Relaxed point defects in Ba2Br3Ag (P21/m)

Each is one defect in a periodic cell, named by the atoms that it adds and removes. Nearby atoms may have rearranged, and its site needn't be the most stable one. Unless it was free, the lattice is the bulk crystal's, which may come from another functional.

One Br vacancy (Ag12Ba24Br35, net moment 1 μB), relaxed in r2SCAN+rVV10:
71
Lattice="-8.6456 0 9.7208 -0.2531 0 -19.7487 -17.2913 -14.1699 19.4417" pbc="T T T"
Ba -2.563 -1.164 -11.35
Br -5.659 -1.065 -10.572
Ag -8.937 -5.904 -9.239
Ag -8.948 -1.163 -9.198
Ba -6.36 -3.531 -8.597
Br -4.64 -1.144 -6.688
Ba -10.918 -8.291 -6.503
Ba -10.918 -3.518 -6.503
Br -7.629 -3.601 -5.742
Br -10.051 -5.904 -4.553
Br -9.975 -1.178 -4.515
Ba -6.654 -1.261 -3.824
Br -12.999 -8.292 -3.576
Br -12.999 -3.517 -3.576
Ba -11.26 -5.904 -1.672
Ba -2.531 -1.156 -1.518
Ag -8.686 -3.572 -0.996
Br -14.305 -10.743 -0.851
Br -14.403 -5.904 -0.919
Br -5.718 -1.171 -0.803
Br -11.884 -8.255 0.392
Br -11.884 -3.553 0.392
Ag -17.593 -10.645 0.523
Ag -8.833 -5.904 0.75
Ag -8.973 -1.38 0.924
Ba -15.005 -8.278 1.124
Ba -6.233 -3.535 1.342
Br -13.286 -10.664 3.033
Br -13.277 -5.904 3.072
Ba -19.588 -12.989 3.216
Br -4.531 -1.175 3.242
Ba -10.698 -8.242 3.323
Ba -10.698 -3.566 3.323
Br -16.275 -8.208 3.979
Br -16.266 -12.989 4.085
Br -7.461 -3.52 4.221
Br -18.621 -10.63 5.206
Br -9.912 -1.186 5.342
Br -9.86 -5.904 5.359
Ba -15.299 -10.547 5.897
Br -21.604 -12.989 6.126
Ba -15.446 -5.904 6.061
Ba -6.643 -1.166 6.233
Br -12.862 -8.248 6.264
Br -12.862 -3.56 6.264
Ba -19.855 -10.644 8.092
Ba -11.143 -5.904 8.206
Ag -17.332 -8.236 8.725
Ag -8.554 -3.507 8.832
Br -14.364 -10.637 8.918
Br -14.272 -5.904 8.991
Ag -18.33 -12.989 9.838
Br -11.744 -8.288 10.266
Br -11.744 -3.52 10.266
Ag -17.618 -10.428 10.645
Ba -23.678 -12.989 10.944
Ba -14.879 -8.274 11.063
Br -13.177 -10.633 12.963
Br -13.154 -5.904 12.969
Ba -19.434 -12.989 13.053
Br -16.138 -12.989 13.923
Br -16.106 -8.288 13.942
Br -18.558 -10.622 15.063
Ba -15.24 -5.904 15.877
Br -21.521 -12.989 15.974
Ba -15.288 -10.642 15.954
Ba -19.822 -10.652 17.924
Ag -17.215 -12.989 18.574
Ag -17.199 -8.302 18.552
Br -20.484 -12.989 20.005
Ba -23.704 -12.989 20.698
